Relaxed structures from a DFT study of an adlayer of CN on Ir(111)

They can include metastable forms and reference structures, such as a clean host or a free molecule. Learned potentials proposed many of the starting structures, and made any amorphous part.

A slab (C10Ir96N10), relaxed in rev-vdW-DF2 with the first 64 atoms held:
116
Lattice="10.9144 0 0 -5.4572 9.4522 0 0 0 27.5" pbc="T T F"
Ir 1.364 0.788 6
Ir 4.093 0.788 6
Ir 6.822 0.788 6
Ir 9.55 0.788 6
Ir 0 3.151 6
Ir 2.729 3.151 6
Ir 5.457 3.151 6
Ir 8.186 3.151 6
Ir -1.364 5.514 6
Ir 1.364 5.514 6
Ir 4.093 5.514 6
Ir 6.822 5.514 6
Ir -2.729 7.877 6
Ir 0 7.877 6
Ir 2.729 7.877 6
Ir 5.457 7.877 6
Ir 0 0 8.228
Ir 2.729 0 8.228
Ir 5.457 0 8.228
Ir 8.186 0 8.228
Ir -1.364 2.363 8.228
Ir 1.364 2.363 8.228
Ir 4.093 2.363 8.228
Ir 6.822 2.363 8.228
Ir -2.729 4.726 8.228
Ir 0 4.726 8.228
Ir 2.729 4.726 8.228
Ir 5.457 4.726 8.228
Ir -4.093 7.089 8.228
Ir -1.364 7.089 8.228
Ir 1.364 7.089 8.228
Ir 4.093 7.089 8.228
Ir 0 1.575 10.456
Ir 2.729 1.575 10.456
Ir 5.457 1.575 10.456
Ir 8.186 1.575 10.456
Ir -1.364 3.938 10.456
Ir 1.364 3.938 10.456
Ir 4.093 3.938 10.456
Ir 6.822 3.938 10.456
Ir -2.729 6.301 10.456
Ir 0 6.301 10.456
Ir 2.729 6.301 10.456
Ir 5.457 6.301 10.456
Ir -4.093 8.665 10.456
Ir -1.364 8.665 10.456
Ir 1.364 8.665 10.456
Ir 4.093 8.665 10.456
Ir 1.364 0.788 12.684
Ir 4.093 0.788 12.684
Ir 6.822 0.788 12.684
Ir 9.55 0.788 12.684
Ir 0 3.151 12.684
Ir 2.729 3.151 12.684
Ir 5.457 3.151 12.684
Ir 8.186 3.151 12.684
Ir -1.364 5.514 12.684
Ir 1.364 5.514 12.684
Ir 4.093 5.514 12.684
Ir 6.822 5.514 12.684
Ir -2.729 7.877 12.684
Ir 0 7.877 12.684
Ir 2.729 7.877 12.684
Ir 5.457 7.877 12.684
Ir -1.364 2.363 14.937
Ir 1.368 2.367 14.904
Ir 4.101 2.363 14.901
Ir 6.834 2.364 14.934
Ir -2.723 4.715 14.934
Ir 0.016 4.735 14.885
Ir 2.731 4.721 14.898
Ir 5.445 4.733 14.887
Ir -4.089 7.083 14.901
Ir -1.357 7.082 14.902
Ir 1.371 7.085 14.902
Ir 4.099 7.09 14.898
Ir 0.01 9.449 14.902
Ir 2.729 9.434 14.885
Ir 5.456 9.447 14.904
Ir -2.725 9.45 14.954
Ir 2.746 1.513 17.122
Ir 0.015 1.567 17.126
Ir 5.465 1.568 17.132
Ir 8.193 1.601 17.105
Ir -1.382 3.92 17.106
Ir 6.859 3.917 17.105
Ir -2.718 6.299 17.132
Ir 2.74 6.295 17.136
Ir -4.03 8.681 17.122
Ir -1.403 8.687 17.121
Ir 1.379 3.945 17.173
Ir 4.1 3.942 17.165
Ir 0.025 6.292 17.166
Ir 5.458 6.293 17.165
Ir 1.386 8.648 17.166
Ir 4.095 8.649 17.173
C 8.211 0.01 18.547
C 0.005 4.7 18.547
C 5.479 4.714 18.547
C 2.714 3.15 18.556
C 0.02 7.866 18.556
C 5.451 7.89 18.556
C 0.03 1.558 19.067
C 5.465 1.56 19.073
C -2.711 6.303 19.073
C 2.75 6.288 19.098
N 8.194 0.984 19.299
N 2.75 2.18 19.304
N -0.848 4.228 19.299
N 6.323 4.227 19.297
N -4.605 8.344 19.304
N -0.823 8.352 19.3
N 0.042 1.552 20.245
N 5.46 1.553 20.251
N -2.707 6.312 20.251
N 2.757 6.283 20.27

A slab (C10Ir96N10), relaxed in rev-vdW-DF2 with the first 64 atoms held:
116
Lattice="10.9144 0 0 -5.4572 9.4522 0 0 0 27.5" pbc="T T F"
Ir 1.364 0.788 6
Ir 4.093 0.788 6
Ir 6.822 0.788 6
Ir 9.55 0.788 6
Ir 0 3.151 6
Ir 2.729 3.151 6
Ir 5.457 3.151 6
Ir 8.186 3.151 6
Ir -1.364 5.514 6
Ir 1.364 5.514 6
Ir 4.093 5.514 6
Ir 6.822 5.514 6
Ir -2.729 7.877 6
Ir 0 7.877 6
Ir 2.729 7.877 6
Ir 5.457 7.877 6
Ir 0 0 8.228
Ir 2.729 0 8.228
Ir 5.457 0 8.228
Ir 8.186 0 8.228
Ir -1.364 2.363 8.228
Ir 1.364 2.363 8.228
Ir 4.093 2.363 8.228
Ir 6.822 2.363 8.228
Ir -2.729 4.726 8.228
Ir 0 4.726 8.228
Ir 2.729 4.726 8.228
Ir 5.457 4.726 8.228
Ir -4.093 7.089 8.228
Ir -1.364 7.089 8.228
Ir 1.364 7.089 8.228
Ir 4.093 7.089 8.228
Ir 0 1.575 10.456
Ir 2.729 1.575 10.456
Ir 5.457 1.575 10.456
Ir 8.186 1.575 10.456
Ir -1.364 3.938 10.456
Ir 1.364 3.938 10.456
Ir 4.093 3.938 10.456
Ir 6.822 3.938 10.456
Ir -2.729 6.301 10.456
Ir 0 6.301 10.456
Ir 2.729 6.301 10.456
Ir 5.457 6.301 10.456
Ir -4.093 8.665 10.456
Ir -1.364 8.665 10.456
Ir 1.364 8.665 10.456
Ir 4.093 8.665 10.456
Ir 1.364 0.788 12.684
Ir 4.093 0.788 12.684
Ir 6.822 0.788 12.684
Ir 9.55 0.788 12.684
Ir 0 3.151 12.684
Ir 2.729 3.151 12.684
Ir 5.457 3.151 12.684
Ir 8.186 3.151 12.684
Ir -1.364 5.514 12.684
Ir 1.364 5.514 12.684
Ir 4.093 5.514 12.684
Ir 6.822 5.514 12.684
Ir -2.729 7.877 12.684
Ir 0 7.877 12.684
Ir 2.729 7.877 12.684
Ir 5.457 7.877 12.684
Ir 1.362 2.366 14.931
Ir 4.095 2.377 14.884
Ir 6.832 2.37 14.932
Ir 9.546 2.362 14.942
Ir 0.002 4.71 14.93
Ir 2.73 4.74 14.899
Ir 5.449 4.733 14.915
Ir 8.186 4.716 14.936
Ir -1.366 7.068 14.887
Ir 1.376 7.073 14.897
Ir 4.114 7.1 14.944
Ir 6.808 7.078 14.911
Ir -2.741 9.439 14.904
Ir 0.012 9.449 14.875
Ir 2.727 9.435 14.922
Ir 5.446 9.444 14.907
Ir -1.379 8.643 17.015
Ir 2.723 1.532 17.071
Ir 0.044 1.595 17.145
Ir 5.48 1.576 17.111
Ir 8.151 1.606 17.116
Ir 4.069 3.929 17.107
Ir 6.826 3.905 17.109
Ir 1.342 3.952 17.118
Ir -2.684 6.315 17.142
Ir 0.009 6.28 17.119
Ir 2.728 6.324 17.135
Ir -4.018 8.691 17.113
Ir 1.341 8.672 17.079
Ir -1.345 3.945 17.18
Ir 5.463 6.251 17.277
Ir 4.047 8.696 17.28
C 5.485 7.913 18.53
C 4.382 1.194 18.68
C 2.924 3.792 18.706
C 0.228 7.407 18.705
C 8.673 0.252 18.761
C 5.925 5.047 18.774
C 0.224 1.51 19.077
C -1.332 3.956 19.122
C 2.918 6.503 19.083
C -2.557 6.58 19.068
N -4.534 8.411 19.233
N 3.388 0.986 19.324
N 1.907 3.825 19.346
N 8.143 1.115 19.407
N 6.388 4.17 19.449
N 0.543 8.338 19.389
N 0.318 1.369 20.243
N 3.124 6.654 20.228
N -2.464 6.805 20.219
N -1.317 3.977 20.298

A slab (C10Ir96N10), relaxed in rev-vdW-DF2 with the first 64 atoms held:
116
Lattice="10.9144 0 0 -5.4572 9.4522 0 0 0 27.5" pbc="T T F"
Ir 1.364 0.788 6
Ir 4.093 0.788 6
Ir 6.822 0.788 6
Ir 9.55 0.788 6
Ir 0 3.151 6
Ir 2.729 3.151 6
Ir 5.457 3.151 6
Ir 8.186 3.151 6
Ir -1.364 5.514 6
Ir 1.364 5.514 6
Ir 4.093 5.514 6
Ir 6.822 5.514 6
Ir -2.729 7.877 6
Ir 0 7.877 6
Ir 2.729 7.877 6
Ir 5.457 7.877 6
Ir 0 0 8.228
Ir 2.729 0 8.228
Ir 5.457 0 8.228
Ir 8.186 0 8.228
Ir -1.364 2.363 8.228
Ir 1.364 2.363 8.228
Ir 4.093 2.363 8.228
Ir 6.822 2.363 8.228
Ir -2.729 4.726 8.228
Ir 0 4.726 8.228
Ir 2.729 4.726 8.228
Ir 5.457 4.726 8.228
Ir -4.093 7.089 8.228
Ir -1.364 7.089 8.228
Ir 1.364 7.089 8.228
Ir 4.093 7.089 8.228
Ir 0 1.575 10.456
Ir 2.729 1.575 10.456
Ir 5.457 1.575 10.456
Ir 8.186 1.575 10.456
Ir -1.364 3.938 10.456
Ir 1.364 3.938 10.456
Ir 4.093 3.938 10.456
Ir 6.822 3.938 10.456
Ir -2.729 6.301 10.456
Ir 0 6.301 10.456
Ir 2.729 6.301 10.456
Ir 5.457 6.301 10.456
Ir -4.093 8.665 10.456
Ir -1.364 8.665 10.456
Ir 1.364 8.665 10.456
Ir 4.093 8.665 10.456
Ir 1.364 0.788 12.684
Ir 4.093 0.788 12.684
Ir 6.822 0.788 12.684
Ir 9.55 0.788 12.684
Ir 0 3.151 12.684
Ir 2.729 3.151 12.684
Ir 5.457 3.151 12.684
Ir 8.186 3.151 12.684
Ir -1.364 5.514 12.684
Ir 1.364 5.514 12.684
Ir 4.093 5.514 12.684
Ir 6.822 5.514 12.684
Ir -2.729 7.877 12.684
Ir 0 7.877 12.684
Ir 2.729 7.877 12.684
Ir 5.457 7.877 12.684
Ir -1.364 2.363 14.936
Ir 1.368 2.367 14.904
Ir 4.1 2.363 14.901
Ir 6.834 2.363 14.934
Ir -2.723 4.715 14.933
Ir 0.016 4.735 14.885
Ir 2.731 4.721 14.898
Ir 5.444 4.733 14.887
Ir -4.089 7.083 14.901
Ir -1.357 7.082 14.902
Ir 1.371 7.085 14.902
Ir 4.099 7.09 14.898
Ir 0.01 9.449 14.902
Ir 2.728 9.434 14.885
Ir 5.456 9.447 14.904
Ir -2.725 9.45 14.955
Ir 2.745 1.513 17.122
Ir 0.014 1.567 17.125
Ir 5.465 1.568 17.132
Ir 8.193 1.6 17.106
Ir -1.383 3.919 17.105
Ir 6.858 3.917 17.105
Ir -2.718 6.298 17.131
Ir 2.74 6.295 17.136
Ir -4.031 8.68 17.122
Ir -1.404 8.687 17.122
Ir 1.379 3.945 17.173
Ir 4.1 3.942 17.164
Ir 0.025 6.291 17.166
Ir 5.457 6.293 17.165
Ir 1.385 8.648 17.166
Ir 4.094 8.648 17.174
C 8.209 0.011 18.548
C 0.003 4.699 18.547
C 5.478 4.714 18.547
C 2.713 3.15 18.556
C 0.019 7.865 18.555
C 5.451 7.888 18.557
C 0.029 1.557 19.067
C 5.464 1.559 19.073
C -2.713 6.303 19.073
C 2.756 6.283 19.097
N 8.193 0.985 19.299
N 2.75 2.179 19.303
N -0.849 4.227 19.299
N 6.321 4.226 19.298
N -4.604 8.344 19.302
N -0.826 8.352 19.298
N 0.039 1.549 20.244
N 5.458 1.55 20.251
N -2.712 6.312 20.25
N 2.77 6.273 20.269

A slab (C10Ir96N10), relaxed in rev-vdW-DF2 with the first 64 atoms held:
116
Lattice="10.9144 0 0 -5.4572 9.4522 0 0 0 27.5" pbc="T T F"
Ir 1.364 0.788 6
Ir 4.093 0.788 6
Ir 6.822 0.788 6
Ir 9.55 0.788 6
Ir 0 3.151 6
Ir 2.729 3.151 6
Ir 5.457 3.151 6
Ir 8.186 3.151 6
Ir -1.364 5.514 6
Ir 1.364 5.514 6
Ir 4.093 5.514 6
Ir 6.822 5.514 6
Ir -2.729 7.877 6
Ir 0 7.877 6
Ir 2.729 7.877 6
Ir 5.457 7.877 6
Ir 0 0 8.228
Ir 2.729 0 8.228
Ir 5.457 0 8.228
Ir 8.186 0 8.228
Ir -1.364 2.363 8.228
Ir 1.364 2.363 8.228
Ir 4.093 2.363 8.228
Ir 6.822 2.363 8.228
Ir -2.729 4.726 8.228
Ir 0 4.726 8.228
Ir 2.729 4.726 8.228
Ir 5.457 4.726 8.228
Ir -4.093 7.089 8.228
Ir -1.364 7.089 8.228
Ir 1.364 7.089 8.228
Ir 4.093 7.089 8.228
Ir 0 1.575 10.456
Ir 2.729 1.575 10.456
Ir 5.457 1.575 10.456
Ir 8.186 1.575 10.456
Ir -1.364 3.938 10.456
Ir 1.364 3.938 10.456
Ir 4.093 3.938 10.456
Ir 6.822 3.938 10.456
Ir -2.729 6.301 10.456
Ir 0 6.301 10.456
Ir 2.729 6.301 10.456
Ir 5.457 6.301 10.456
Ir -4.093 8.665 10.456
Ir -1.364 8.665 10.456
Ir 1.364 8.665 10.456
Ir 4.093 8.665 10.456
Ir 1.364 0.788 12.684
Ir 4.093 0.788 12.684
Ir 6.822 0.788 12.684
Ir 9.55 0.788 12.684
Ir 0 3.151 12.684
Ir 2.729 3.151 12.684
Ir 5.457 3.151 12.684
Ir 8.186 3.151 12.684
Ir -1.364 5.514 12.684
Ir 1.364 5.514 12.684
Ir 4.093 5.514 12.684
Ir 6.822 5.514 12.684
Ir -2.729 7.877 12.684
Ir 0 7.877 12.684
Ir 2.729 7.877 12.684
Ir 5.457 7.877 12.684
Ir 5.466 0.008 14.899
Ir 1.366 2.353 14.88
Ir 4.102 2.359 14.896
Ir 6.832 2.371 14.945
Ir 9.538 2.353 14.918
Ir 0.003 4.72 14.874
Ir 2.743 4.736 14.893
Ir 5.439 4.737 14.927
Ir 8.176 4.725 14.925
Ir -4.094 7.09 14.914
Ir -1.361 7.092 14.915
Ir 1.368 7.093 14.911
Ir 4.111 7.106 14.936
Ir -5.455 9.447 14.915
Ir -2.723 9.439 14.939
Ir 2.729 9.437 14.912
Ir 1.37 3.952 17.02
Ir 0.033 1.61 17.127
Ir 2.73 1.559 17.112
Ir 5.474 1.602 17.133
Ir 8.188 1.62 17.117
Ir -1.359 3.935 17.12
Ir 6.86 3.926 17.12
Ir 4.076 3.957 17.085
Ir -2.694 6.327 17.131
Ir 0.026 6.259 17.081
Ir 1.349 8.647 17.115
Ir -4.006 8.72 17.14
Ir -1.379 8.689 17.117
Ir 2.712 6.299 17.162
Ir 5.436 6.27 17.275
Ir 4.05 8.69 17.254
C 5.5 7.9 18.548
C 2.91 2.74 18.658
C -0.523 4.643 18.734
C 5.892 5.037 18.739
C 0.199 8.376 18.688
C 8.716 0.253 18.753
C 0.224 1.75 19.067
C 5.47 1.662 19.08
C -2.673 6.428 19.075
C 2.802 6.51 19.104
N 3.272 3.677 19.321
N -4.563 8.43 19.265
N -0.817 8.468 19.328
N 8.304 1.152 19.433
N 6.495 4.224 19.389
N 0.128 5.373 19.425
N 0.384 1.888 20.223
N -2.707 6.462 20.25
N 2.936 6.771 20.24
N 5.41 1.671 20.254

A slab (C11Ir96N11), relaxed in rev-vdW-DF2 with the first 64 atoms held:
118
Lattice="10.9144 0 0 -5.4572 9.4522 0 0 0 27.5" pbc="T T F"
Ir 1.364 0.788 6
Ir 4.093 0.788 6
Ir 6.822 0.788 6
Ir 9.55 0.788 6
Ir 0 3.151 6
Ir 2.729 3.151 6
Ir 5.457 3.151 6
Ir 8.186 3.151 6
Ir -1.364 5.514 6
Ir 1.364 5.514 6
Ir 4.093 5.514 6
Ir 6.822 5.514 6
Ir -2.729 7.877 6
Ir 0 7.877 6
Ir 2.729 7.877 6
Ir 5.457 7.877 6
Ir 0 0 8.228
Ir 2.729 0 8.228
Ir 5.457 0 8.228
Ir 8.186 0 8.228
Ir -1.364 2.363 8.228
Ir 1.364 2.363 8.228
Ir 4.093 2.363 8.228
Ir 6.822 2.363 8.228
Ir -2.729 4.726 8.228
Ir 0 4.726 8.228
Ir 2.729 4.726 8.228
Ir 5.457 4.726 8.228
Ir -4.093 7.089 8.228
Ir -1.364 7.089 8.228
Ir 1.364 7.089 8.228
Ir 4.093 7.089 8.228
Ir 0 1.575 10.456
Ir 2.729 1.575 10.456
Ir 5.457 1.575 10.456
Ir 8.186 1.575 10.456
Ir -1.364 3.938 10.456
Ir 1.364 3.938 10.456
Ir 4.093 3.938 10.456
Ir 6.822 3.938 10.456
Ir -2.729 6.301 10.456
Ir 0 6.301 10.456
Ir 2.729 6.301 10.456
Ir 5.457 6.301 10.456
Ir -4.093 8.665 10.456
Ir -1.364 8.665 10.456
Ir 1.364 8.665 10.456
Ir 4.093 8.665 10.456
Ir 1.364 0.788 12.684
Ir 4.093 0.788 12.684
Ir 6.822 0.788 12.684
Ir 9.55 0.788 12.684
Ir 0 3.151 12.684
Ir 2.729 3.151 12.684
Ir 5.457 3.151 12.684
Ir 8.186 3.151 12.684
Ir -1.364 5.514 12.684
Ir 1.364 5.514 12.684
Ir 4.093 5.514 12.684
Ir 6.822 5.514 12.684
Ir -2.729 7.877 12.684
Ir 0 7.877 12.684
Ir 2.729 7.877 12.684
Ir 5.457 7.877 12.684
Ir 0.008 0.006 14.907
Ir 2.746 0.001 14.896
Ir 5.464 -0.001 14.934
Ir 8.174 0.006 14.933
Ir -1.353 2.369 14.891
Ir 1.376 2.361 14.9
Ir 4.099 2.359 14.948
Ir 6.825 2.357 14.933
Ir -2.716 4.718 14.905
Ir 0.011 4.719 14.896
Ir 2.736 4.717 14.9
Ir 5.465 4.71 14.896
Ir -4.089 7.087 14.897
Ir -1.351 7.082 14.906
Ir 1.365 7.075 14.891
Ir 4.091 7.079 14.907
Ir 2.792 1.583 17.118
Ir 8.162 1.554 17.104
Ir -1.342 3.93 17.13
Ir 1.393 3.921 17.134
Ir 4.119 3.88 17.117
Ir 6.83 3.929 17.147
Ir -2.729 6.302 17.136
Ir 0.017 6.286 17.132
Ir 5.476 6.3 17.123
Ir -4.085 8.648 17.127
Ir -1.353 8.662 17.147
Ir 1.37 8.695 17.104
Ir 4.099 8.66 17.131
Ir 0.003 1.553 17.174
Ir 5.463 1.572 17.189
Ir 2.749 6.309 17.176
C -1.343 2.334 18.534
C 1.399 7.086 18.534
C 1.317 0.856 18.561
C -1.375 5.522 18.63
C 3.995 5.516 18.566
C -4.038 7.062 18.629
C 5.477 1.567 19.129
C 1.387 3.919 19.082
C 6.909 4.031 19.084
C -1.402 8.548 19.084
C 4.114 8.652 19.079
N 2.221 1.214 19.3
N 8.696 1.899 19.28
N 4.154 4.559 19.305
N 1.339 8.062 19.281
N -1.268 5.452 19.822
N 6.722 7.135 19.817
N 7.016 4.185 20.246
N -1.484 8.385 20.247
N 5.481 1.567 20.305
N 1.353 3.93 20.256
N 4.156 8.63 20.253

A slab (C11Ir96N11), relaxed in rev-vdW-DF2 with the first 64 atoms held:
118
Lattice="10.9144 0 0 -5.4572 9.4522 0 0 0 27.5" pbc="T T F"
Ir 1.364 0.788 6
Ir 4.093 0.788 6
Ir 6.822 0.788 6
Ir 9.55 0.788 6
Ir 0 3.151 6
Ir 2.729 3.151 6
Ir 5.457 3.151 6
Ir 8.186 3.151 6
Ir -1.364 5.514 6
Ir 1.364 5.514 6
Ir 4.093 5.514 6
Ir 6.822 5.514 6
Ir -2.729 7.877 6
Ir 0 7.877 6
Ir 2.729 7.877 6
Ir 5.457 7.877 6
Ir 0 0 8.228
Ir 2.729 0 8.228
Ir 5.457 0 8.228
Ir 8.186 0 8.228
Ir -1.364 2.363 8.228
Ir 1.364 2.363 8.228
Ir 4.093 2.363 8.228
Ir 6.822 2.363 8.228
Ir -2.729 4.726 8.228
Ir 0 4.726 8.228
Ir 2.729 4.726 8.228
Ir 5.457 4.726 8.228
Ir -4.093 7.089 8.228
Ir -1.364 7.089 8.228
Ir 1.364 7.089 8.228
Ir 4.093 7.089 8.228
Ir 0 1.575 10.456
Ir 2.729 1.575 10.456
Ir 5.457 1.575 10.456
Ir 8.186 1.575 10.456
Ir -1.364 3.938 10.456
Ir 1.364 3.938 10.456
Ir 4.093 3.938 10.456
Ir 6.822 3.938 10.456
Ir -2.729 6.301 10.456
Ir 0 6.301 10.456
Ir 2.729 6.301 10.456
Ir 5.457 6.301 10.456
Ir -4.093 8.665 10.456
Ir -1.364 8.665 10.456
Ir 1.364 8.665 10.456
Ir 4.093 8.665 10.456
Ir 1.364 0.788 12.684
Ir 4.093 0.788 12.684
Ir 6.822 0.788 12.684
Ir 9.55 0.788 12.684
Ir 0 3.151 12.684
Ir 2.729 3.151 12.684
Ir 5.457 3.151 12.684
Ir 8.186 3.151 12.684
Ir -1.364 5.514 12.684
Ir 1.364 5.514 12.684
Ir 4.093 5.514 12.684
Ir 6.822 5.514 12.684
Ir -2.729 7.877 12.684
Ir 0 7.877 12.684
Ir 2.729 7.877 12.684
Ir 5.457 7.877 12.684
Ir -1.363 2.36 14.886
Ir 1.379 2.352 14.906
Ir 4.099 2.357 14.886
Ir 6.819 2.35 14.908
Ir -2.729 4.726 14.897
Ir 0.02 4.732 14.901
Ir 2.749 4.732 14.938
Ir 5.457 4.731 14.933
Ir -4.09 7.091 14.935
Ir -1.359 7.092 14.907
Ir 4.103 7.082 14.943
Ir -5.448 9.435 14.903
Ir -2.723 9.441 14.898
Ir 0.011 9.442 14.898
Ir 2.738 9.431 14.902
Ir 1.373 7.083 14.954
Ir 0.004 1.584 17.136
Ir 2.748 1.579 17.142
Ir 5.478 1.584 17.148
Ir 8.216 1.574 17.139
Ir -1.349 3.915 17.057
Ir 1.367 3.946 17.147
Ir 6.851 3.942 17.147
Ir 4.107 3.977 17.108
Ir -2.724 6.289 17.126
Ir 0.036 6.294 17.118
Ir -4.063 8.605 17.117
Ir -1.345 8.65 17.139
Ir 1.383 8.601 17.124
Ir 2.731 6.294 17.188
Ir 5.501 6.294 17.177
Ir 4.113 8.642 17.152
C 1.371 0.82 18.528
C 6.786 0.808 18.537
C 4.116 2.357 18.534
C 9.563 2.288 18.614
C -1.588 5.963 18.693
C 1.361 3.749 19.082
C 6.901 3.781 19.085
C 2.639 6.315 19.127
C 5.69 6.348 19.112
C -1.332 8.776 19.083
C 4.134 8.794 19.086
N 4.114 3.341 19.277
N -0.563 5.942 19.324
N -4.067 9.299 19.276
N 1.402 9.285 19.277
N -1.347 2.615 19.771
N 1.353 3.478 20.228
N 6.952 3.564 20.24
N -1.324 8.923 20.25
N 4.156 9.003 20.246
N 2.552 6.339 20.3
N 5.87 6.4 20.273

A slab (C11Ir96N11), relaxed in rev-vdW-DF2 with the first 64 atoms held:
118
Lattice="10.9144 0 0 -5.4572 9.4522 0 0 0 27.5" pbc="T T F"
Ir 1.364 0.788 6
Ir 4.093 0.788 6
Ir 6.822 0.788 6
Ir 9.55 0.788 6
Ir 0 3.151 6
Ir 2.729 3.151 6
Ir 5.457 3.151 6
Ir 8.186 3.151 6
Ir -1.364 5.514 6
Ir 1.364 5.514 6
Ir 4.093 5.514 6
Ir 6.822 5.514 6
Ir -2.729 7.877 6
Ir 0 7.877 6
Ir 2.729 7.877 6
Ir 5.457 7.877 6
Ir 0 0 8.228
Ir 2.729 0 8.228
Ir 5.457 0 8.228
Ir 8.186 0 8.228
Ir -1.364 2.363 8.228
Ir 1.364 2.363 8.228
Ir 4.093 2.363 8.228
Ir 6.822 2.363 8.228
Ir -2.729 4.726 8.228
Ir 0 4.726 8.228
Ir 2.729 4.726 8.228
Ir 5.457 4.726 8.228
Ir -4.093 7.089 8.228
Ir -1.364 7.089 8.228
Ir 1.364 7.089 8.228
Ir 4.093 7.089 8.228
Ir 0 1.575 10.456
Ir 2.729 1.575 10.456
Ir 5.457 1.575 10.456
Ir 8.186 1.575 10.456
Ir -1.364 3.938 10.456
Ir 1.364 3.938 10.456
Ir 4.093 3.938 10.456
Ir 6.822 3.938 10.456
Ir -2.729 6.301 10.456
Ir 0 6.301 10.456
Ir 2.729 6.301 10.456
Ir 5.457 6.301 10.456
Ir -4.093 8.665 10.456
Ir -1.364 8.665 10.456
Ir 1.364 8.665 10.456
Ir 4.093 8.665 10.456
Ir 1.364 0.788 12.684
Ir 4.093 0.788 12.684
Ir 6.822 0.788 12.684
Ir 9.55 0.788 12.684
Ir 0 3.151 12.684
Ir 2.729 3.151 12.684
Ir 5.457 3.151 12.684
Ir 8.186 3.151 12.684
Ir -1.364 5.514 12.684
Ir 1.364 5.514 12.684
Ir 4.093 5.514 12.684
Ir 6.822 5.514 12.684
Ir -2.729 7.877 12.684
Ir 0 7.877 12.684
Ir 2.729 7.877 12.684
Ir 5.457 7.877 12.684
Ir 6.82 2.35 14.909
Ir -1.362 2.36 14.885
Ir 1.379 2.352 14.906
Ir 4.1 2.357 14.886
Ir -2.729 4.726 14.897
Ir 0.02 4.731 14.902
Ir 2.749 4.732 14.938
Ir 5.457 4.731 14.932
Ir -4.089 7.091 14.935
Ir -1.359 7.091 14.908
Ir 4.103 7.081 14.943
Ir -5.447 9.434 14.903
Ir -2.722 9.441 14.898
Ir 0.011 9.441 14.898
Ir 2.739 9.43 14.902
Ir 1.374 7.083 14.954
Ir 0.005 1.583 17.135
Ir 2.748 1.578 17.142
Ir 5.478 1.583 17.149
Ir 8.217 1.573 17.139
Ir -1.348 3.915 17.058
Ir 1.367 3.945 17.147
Ir 6.851 3.941 17.147
Ir 4.107 3.976 17.108
Ir -2.723 6.288 17.125
Ir 0.036 6.293 17.119
Ir -4.062 8.604 17.117
Ir -1.344 8.649 17.139
Ir 1.383 8.601 17.124
Ir 2.731 6.293 17.188
Ir 5.501 6.293 17.177
Ir 4.114 8.641 17.152
C 1.371 0.819 18.528
C 6.787 0.807 18.536
C 4.115 2.357 18.535
C 9.564 2.288 18.614
C -1.59 5.966 18.695
C 1.36 3.753 19.083
C 6.9 3.779 19.085
C 2.637 6.318 19.127
C 5.688 6.347 19.112
C -1.331 8.777 19.083
C 4.135 8.794 19.086
N 4.114 3.339 19.278
N -0.563 5.944 19.325
N -4.066 9.299 19.277
N 1.401 9.285 19.278
N -1.346 2.619 19.77
N 1.351 3.488 20.23
N 6.949 3.561 20.241
N -1.324 8.926 20.25
N 4.158 9.005 20.245
N 2.548 6.346 20.299
N 5.865 6.399 20.273
